Relaxed point defects in TeSiGa2 (I-42d)

Each is one defect in a periodic cell, named by the atoms that it adds and removes. Nearby atoms may have rearranged, and its site needn't be the most stable one. Unless it was free, the lattice is the bulk crystal's, which may come from another functional.

Si in place of one Te atom (Ga24Si13Te11, charge -1, atomic moments summing to 0.5 μB), relaxed in r2SCAN:
48
Lattice="2.9537 -8.8612 -5.9137 2.9537 8.8612 -5.9137 8.8612 -2.9537 5.9137" pbc="T T T"
Si 5.9 0 -11.793
Te 5.888 -2.935 -8.897
Ga 4.462 -4.747 -7.403
Ga 7.387 -1.186 -7.423
Ga 4.412 1.184 -7.417
Si 5.885 -5.955 -5.882
Te 2.954 -2.957 -5.912
Te 8.848 -2.961 -5.922
Si 5.907 0.004 -5.941
Ga 4.556 -7.556 -4.628
Ga 13.167 -4.267 -4.609
Ga 7.064 -4.45 -4.439
Ga 4.713 -1.454 -4.439
Ga 10.643 -1.481 -4.449
Ga 7.081 1.478 -4.45
Ga 4.716 4.457 -4.427
Si 5.878 -8.833 -3.005
Te 2.961 -5.927 -2.984
Te 8.86 -5.91 -2.956
Si 11.841 -2.989 -3.006
Si 5.899 -2.944 -2.962
Te 8.859 -0.003 -2.967
Si 5.91 2.959 -2.962
Te 2.931 -0.006 -2.935
Ga 7.39 -7.718 -1.513
Ga 4.371 -4.109 -1.512
Ga 10.354 -4.125 -1.493
Ga 7.381 -1.778 -1.47
Ga 4.421 1.78 -1.48
Ga 10.323 1.786 -1.471
Ga 7.403 4.128 -1.481
Ga 10.539 -10.214 -1.334
Ga 1.28 -1.595 -1.338
Si 8.912 -8.891 -0.018
Te 5.899 -5.903 -0.022
Si 8.876 -2.954 0.005
Si 2.889 -2.905 -0.021
Te 5.916 -0.001 0.005
Te 11.805 0.001 0
Si 8.892 3.003 0.035
Ga 10.038 -7.395 1.496
Ga 7.675 -4.438 1.482
Ga 4.128 -1.495 1.487
Ga 10.037 -1.468 1.503
Ga 7.712 1.487 1.482
Si 8.879 -5.882 3
Te 5.927 -2.944 2.976
Si 8.833 -0.014 2.997

Ga in place of one Te atom (Ga25Si12Te11, charge +1), loosely relaxed in r2SCAN:
48
Lattice="2.9537 -8.8612 -5.9137 2.9537 8.8612 -5.9137 8.8612 -2.9537 5.9137" pbc="T T T"
Si 8.829 -0.094 -8.875
Te 5.852 2.905 -8.882
Te 5.883 -2.986 -8.84
Ga 4.384 -4.728 -7.403
Ga 7.362 -1.248 -7.362
Ga 4.369 1.142 -7.377
Si 5.837 -5.961 -5.951
Te 8.817 -3.001 -5.891
Si 11.863 -0.106 -5.9
Si 5.904 0.001 -5.934
Te 8.825 2.936 -5.948
Si 5.811 5.968 -5.924
Ga 4.712 -1.478 -4.472
Ga 7.029 -4.482 -4.405
Ga 13.155 -4.342 -4.409
Ga 10.61 -1.528 -4.407
Ga 7.076 1.47 -4.439
Ga 4.699 4.448 -4.424
Ga 4.762 -7.358 -4.346
Te 8.833 -5.94 -2.961
Si 5.86 -2.945 -2.971
Te 2.944 0.027 -3.004
Te 8.864 0.001 -2.967
Si 5.921 2.974 -2.966
Si 11.767 2.96 -2.986
Si 11.778 -3.023 -2.945
Ga 1.454 -1.696 -1.598
Ga 10.486 -10.129 -1.527
Ga 7.391 -7.732 -1.518
Ga 10.291 -4.158 -1.454
Ga 4.364 -4.121 -1.521
Ga 7.371 -1.772 -1.497
Ga 4.431 1.773 -1.497
Ga 10.327 1.778 -1.468
Ga 7.404 4.161 -1.485
Te 11.787 -5.921 -0.005
Si 8.828 -2.951 -0.006
Te 5.912 0.017 -0.025
Te 11.809 0.013 -0.013
Si 8.918 3.048 0.002
Ga 11.623 5.789 -0.038
Ga 7.622 -4.433 1.44
Ga 4.154 -1.468 1.426
Ga 10.024 -1.45 1.435
Ga 7.693 1.54 1.439
Ga 10.05 -7.409 1.456
Te 5.894 -2.931 2.935
Si 8.85 0.036 2.904

Ga in place of one Te atom (Ga25Si12Te11, charge +3), relaxed in r2SCAN:
48
Lattice="2.9537 -8.8612 -5.9137 2.9537 8.8612 -5.9137 8.8612 -2.9537 5.9137" pbc="T T T"
Te 5.924 -2.959 -8.838
Si 8.844 -0.01 -8.831
Te 5.877 2.976 -8.842
Ga 4.46 1.167 -7.353
Ga 4.405 -4.704 -7.344
Ga 7.38 -1.188 -7.345
Si 5.921 -5.878 -5.927
Te 8.86 -2.953 -5.9
Te 2.957 -2.931 -5.897
Si 5.928 0.005 -5.886
Si 11.796 -0.008 -5.864
Te 2.993 2.939 -5.894
Si 5.915 5.915 -5.877
Ga 7.086 -4.403 -4.412
Ga 4.736 -1.463 -4.419
Ga 10.58 -1.479 -4.42
Ga 7.1 1.495 -4.426
Ga 4.723 4.437 -4.413
Ga 4.905 -7.152 -4.217
Ga 12.816 -4.616 -4.17
Te 8.862 -5.894 -2.959
Te 2.949 0.034 -2.958
Te 8.857 0.015 -2.959
Si 5.922 2.964 -2.956
Si 11.761 2.968 -2.963
Si 5.907 -2.931 -2.945
Si 11.8 -2.891 -2.926
Ga 1.685 -1.92 -1.679
Ga 10.217 -9.891 -1.61
Ga 7.397 -7.653 -1.487
Ga 10.339 -4.158 -1.468
Ga 4.454 -4.129 -1.473
Ga 7.399 -1.768 -1.483
Ga 10.382 1.67 -1.464
Ga 4.45 1.795 -1.465
Ga 7.367 4.174 -1.473
Ga 10.824 4.925 -0.937
Si 8.908 2.951 -0.05
Te 5.908 -5.912 -0.007
Si 8.885 -2.931 -0.017
Te 5.931 0.027 -0.028
Ga 7.666 -4.411 1.416
Ga 4.09 -1.334 1.385
Ga 10.085 -7.365 1.453
Ga 10.061 -1.475 1.457
Ga 7.646 1.49 1.511
Te 5.874 -2.913 2.905
Si 8.923 0.014 2.938

Ga in place of one Te atom (Ga25Si12Te11, charge -1), relaxed in r2SCAN:
48
Lattice="2.9537 -8.8612 -5.9137 2.9537 8.8612 -5.9137 8.8612 -2.9537 5.9137" pbc="T T T"
Ga 5.882 0.021 -11.628
Te 5.88 -2.957 -8.853
Ga 4.468 -4.76 -7.376
Ga 7.4 -1.176 -7.421
Ga 4.415 1.172 -7.423
Si 5.902 -5.937 -5.857
Te 2.961 -2.962 -5.904
Te 8.856 -2.951 -5.912
Si 5.914 0.011 -5.946
Si 5.773 6.012 -5.912
Ga 4.599 -7.497 -4.557
Ga 13.141 -4.355 -4.557
Ga 4.732 -1.457 -4.455
Ga 7.082 1.49 -4.456
Ga 7.075 -4.44 -4.42
Ga 10.665 -1.512 -4.427
Ga 4.684 4.464 -4.421
Si 5.908 -8.809 -2.973
Si 11.835 -3.026 -2.983
Si 5.896 -2.928 -2.953
Te 2.937 0.015 -2.966
Te 8.863 -0.01 -2.989
Si 5.904 2.968 -2.972
Si 11.769 2.953 -2.982
Te 2.972 -5.897 -2.944
Te 8.874 -5.918 -2.944
Ga 10.566 -10.248 -1.467
Ga 7.462 -7.759 -1.493
Ga 4.337 -4.053 -1.503
Ga 10.344 -4.13 -1.463
Ga 7.387 -1.768 -1.47
Ga 1.282 -1.623 -1.501
Ga 4.42 1.798 -1.47
Ga 10.297 1.78 -1.482
Ga 7.393 4.129 -1.475
Si 8.996 -8.954 0.014
Te 5.886 -5.905 -0.048
Si 8.861 -2.954 0.008
Te 5.905 -0.001 -0.002
Te 11.807 0.007 -0.031
Si 8.872 2.983 0.028
Ga 7.622 -4.436 1.448
Ga 10.085 -7.408 1.501
Ga 4.107 -1.456 1.49
Ga 10.049 -1.452 1.466
Ga 7.692 1.482 1.468
Te 5.886 -2.951 2.933
Si 8.87 0.006 2.957

Ga in place of one Te atom (Ga25Si12Te11, charge -3), relaxed in r2SCAN:
48
Lattice="2.9537 -8.8612 -5.9137 2.9537 8.8612 -5.9137 8.8612 -2.9537 5.9137" pbc="T T T"
Te 5.885 -2.95 -8.894
Ga 4.468 -4.761 -7.405
Ga 7.401 -1.177 -7.45
Ga 4.419 1.182 -7.437
Si 5.913 -0.003 -5.954
Si 5.889 -5.954 -5.869
Te 2.953 -2.959 -5.911
Te 8.866 -2.95 -5.926
Ga 4.55 -7.57 -4.628
Ga 13.173 -4.243 -4.626
Ga 7.08 -4.437 -4.454
Ga 10.688 -1.468 -4.453
Ga 7.081 1.471 -4.451
Ga 4.716 -1.448 -4.44
Ga 4.726 4.454 -4.436
Si 5.89 -8.805 -3.02
Te 2.968 -5.917 -2.988
Te 8.857 -5.901 -2.953
Si 5.893 -2.958 -2.965
Si 11.833 -3.012 -3.004
Te 8.859 -0.006 -2.962
Si 5.9 2.95 -2.966
Te 2.944 -0.015 -2.945
Ga 7.388 -7.726 -1.488
Ga 4.381 -4.14 -1.485
Ga 10.339 -4.105 -1.47
Ga 7.372 -1.781 -1.468
Ga 4.411 1.776 -1.48
Ga 10.334 1.823 -1.475
Ga 7.411 4.124 -1.502
Ga 10.514 -10.208 -1.29
Ga 1.289 -1.61 -1.279
Si 8.912 -8.872 -0.06
Si 2.903 -2.937 -0.056
Te 5.912 -5.91 -0.003
Si 8.854 -2.949 0.03
Te 5.901 -0.009 0.006
Te 11.8 -0.007 -0.001
Si 8.883 3.014 0.028
Ga 9.999 -7.408 1.501
Ga 7.677 -4.433 1.536
Ga 4.087 -1.521 1.487
Ga 10.024 -1.455 1.529
Ga 7.725 1.501 1.467
Si 8.925 -5.885 2.996
Te 5.905 -2.931 2.966
Si 8.794 -0.002 3.004
Ga 8.862 -2.946 5.892

Ga in place of one Te atom (Ga25Si12Te11, charge +2, atomic moments summing to 0.5 μB), relaxed in r2SCAN:
48
Lattice="2.9537 -8.8612 -5.9137 2.9537 8.8612 -5.9137 8.8612 -2.9537 5.9137" pbc="T T T"
Te 5.889 -2.972 -8.855
Si 8.823 -0.086 -8.872
Te 5.865 2.914 -8.886
Ga 4.391 -4.731 -7.392
Ga 7.359 -1.235 -7.351
Ga 4.393 1.171 -7.367
Si 5.859 -5.953 -5.955
Ga 14.551 -3.005 -5.952
Te 8.819 -2.998 -5.898
Si 11.81 -0.06 -5.877
Si 5.901 0.009 -5.922
Te 2.956 2.964 -5.918
Te 8.826 2.95 -5.94
Si 5.848 5.943 -5.887
Ga 4.713 -1.477 -4.462
Ga 7.037 -4.472 -4.406
Ga 13.038 -4.437 -4.394
Ga 10.567 -1.508 -4.413
Ga 7.077 1.48 -4.438
Ga 4.699 4.435 -4.413
Ga 4.783 -7.335 -4.349
Te 8.838 -5.937 -2.97
Si 11.8 -2.957 -2.961
Si 5.866 -2.945 -2.969
Te 2.935 0.01 -2.977
Te 8.847 0.002 -2.97
Si 5.913 2.963 -2.96
Si 11.763 2.955 -2.982
Ga 10.348 -10.017 -1.556
Ga 1.514 -1.797 -1.596
Ga 7.362 -7.691 -1.52
Ga 10.333 -4.189 -1.483
Ga 4.38 -4.124 -1.519
Ga 7.386 -1.783 -1.506
Ga 10.335 1.741 -1.484
Ga 4.435 1.76 -1.493
Ga 7.39 4.161 -1.489
Te 11.801 -5.925 -0.006
Si 8.87 -2.95 -0.034
Te 5.918 -0.001 -0.026
Si 8.895 2.99 -0.035
Ga 7.662 -4.435 1.415
Ga 4.165 -1.456 1.44
Ga 10.047 -1.47 1.436
Ga 7.667 1.508 1.449
Ga 10.06 -7.396 1.464
Te 5.913 -2.941 2.936
Si 8.873 0.017 2.91

Ga in place of one Te atom (Ga25Si12Te11, charge -2, atomic moments summing to 0.6 μB), relaxed in r2SCAN:
48
Lattice="2.9537 -8.8612 -5.9137 2.9537 8.8612 -5.9137 8.8612 -2.9537 5.9137" pbc="T T T"
Ga 5.902 0.011 -11.75
Te 5.888 -2.951 -8.881
Ga 4.471 -4.757 -7.396
Ga 7.401 -1.171 -7.435
Ga 4.416 1.174 -7.431
Si 5.912 0.005 -5.95
Si 5.891 -5.946 -5.865
Te 2.956 -2.958 -5.908
Te 8.861 -2.947 -5.918
Si 5.819 5.964 -5.939
Ga 4.571 -7.532 -4.591
Ga 13.161 -4.298 -4.594
Ga 7.079 1.48 -4.453
Ga 7.072 -4.436 -4.444
Ga 4.727 -1.452 -4.445
Ga 10.682 -1.489 -4.442
Ga 4.715 4.453 -4.427
Si 5.898 -8.804 -2.997
Te 2.962 -5.907 -2.974
Te 8.862 -5.906 -2.953
Si 11.838 -3.02 -2.997
Si 5.894 -2.947 -2.96
Te 2.942 0.002 -2.955
Te 8.86 -0.012 -2.977
Si 5.906 2.957 -2.963
Ga 7.423 -7.741 -1.488
Ga 4.353 -4.096 -1.497
Ga 10.342 -4.113 -1.47
Ga 7.378 -1.78 -1.469
Ga 4.416 1.788 -1.472
Ga 10.312 1.796 -1.473
Ga 7.405 4.127 -1.486
Ga 10.536 -10.222 -1.379
Ga 1.284 -1.611 -1.383
Si 8.952 -8.907 -0.023
Te 5.896 -5.905 -0.029
Si 8.858 -2.952 0.02
Te 5.899 -0.011 0.004
Te 11.803 -0.003 -0.01
Si 8.878 2.997 0.032
Ga 10.036 -7.4 1.501
Ga 7.661 -4.444 1.49
Ga 4.094 -1.494 1.498
Ga 10.03 -1.455 1.503
Ga 7.706 1.489 1.465
Te 5.904 -2.946 2.947
Si 8.87 -5.896 2.976
Si 8.83 0.004 2.982

Ga in place of one Si atom (Ga49Si23Te24, charge -1), relaxed in r2SCAN:
96
Lattice="-8.8612 -8.8612 -5.9137 8.8612 -8.8612 -5.9137 5.9075 -5.9075 11.8273" pbc="T T T"
Ga 1.781 -16.243 -10.342
Te 0 -14.752 -8.89
Ga 1.476 -18.89 -7.406
Ga -4.432 -12.985 -7.384
Ga 1.476 -13.002 -7.393
Ga 0.002 -17.721 -5.918
Te 2.973 -14.748 -5.911
Si -0.008 -11.829 -5.915
Si 5.924 -11.805 -5.91
Te 2.936 -8.888 -5.918
Ga 4.737 -13.286 -4.451
Ga -4.718 -10.328 -4.459
Ga 4.719 -7.406 -4.458
Ga 4.714 -19.2 -4.427
Ga 1.173 -16.247 -4.435
Ga -1.185 -13.306 -4.435
Ga 1.171 -10.362 -4.432
Ga 7.088 -10.329 -4.429
Ga -1.168 -7.383 -4.43
Si 5.902 -14.764 -2.957
Te -2.96 -11.818 -2.954
Te 2.955 -11.825 -2.951
Te 8.869 -11.829 -2.976
Si -5.892 -8.875 -2.976
Si -0.001 -8.875 -2.954
Si 5.895 -8.849 -2.967
Te -2.953 -5.908 -2.958
Te 2.96 -5.911 -2.961
Te 2.965 -17.72 -2.936
Si 0.013 -14.759 -2.946
Ga 4.43 -21.846 -1.479
Ga 4.428 -15.952 -1.482
Ga -1.47 -15.947 -1.486
Ga 1.467 -13.586 -1.466
Ga 7.385 -13.584 -1.488
Ga -1.491 -10.039 -1.473
Ga 4.446 -10.048 -1.478
Ga -4.446 -7.681 -1.481
Ga 1.486 -7.697 -1.484
Ga 7.384 -7.687 -1.484
Ga -1.475 -4.134 -1.478
Te 5.904 -23.614 0.002
Te 5.924 -17.704 0.002
Si 2.944 -14.781 0.001
Si 8.864 -14.753 0.001
Te -5.893 -11.821 -0.004
Te -0.002 -11.797 0.016
Te 5.894 -11.834 0.006
Si -2.971 -8.863 0.005
Si 2.968 -8.863 0.002
Te 0.002 -5.923 -0.011
Te 5.888 -5.89 -0.008
Si 2.941 -2.949 -0.004
Ga 4.148 -19.199 1.469
Ga 1.775 -16.256 1.479
Ga 7.7 -16.235 1.482
Ga -1.783 -13.29 1.478
Ga 4.121 -13.295 1.461
Ga 10.043 -13.273 1.478
Ga 1.783 -10.328 1.485
Ga 7.694 -10.336 1.478
Ga -1.789 -7.385 1.478
Ga 4.142 -7.382 1.483
Ga 1.765 -4.432 1.474
Te 5.91 -14.765 2.946
Si 2.958 -17.73 2.955
Si 8.859 -17.722 2.965
Te -0.001 -14.771 2.958
Te 11.819 -14.765 2.958
Si -2.952 -11.809 2.959
Si 2.959 -11.816 2.956
Si 8.844 -11.827 2.971
Te 0.001 -8.852 2.962
Te 5.896 -8.868 2.976
Si 2.957 -5.905 2.955
Ga 10.349 -16.553 4.431
Ga 4.439 -16.545 4.424
Ga 1.478 -12.988 4.43
Ga 7.389 -13.006 4.447
Ga -1.474 -10.634 4.438
Ga 4.428 -10.626 4.438
Ga 10.335 -10.647 4.429
Ga 1.476 -7.071 4.437
Ga 4.424 -4.734 4.452
Te 2.974 -14.76 5.897
Si 0.002 -11.818 5.916
Si 5.905 -11.815 5.914
Si 11.811 -11.815 5.915
Te 2.942 -8.857 5.92
Te 8.863 -8.866 5.914
Si 5.916 -5.917 5.91
Ga 1.169 -10.337 7.398
Ga 7.088 -10.339 7.389
Ga 4.729 -7.384 7.39
Si 5.906 -8.863 8.869
Ga 7.367 -7.676 10.355
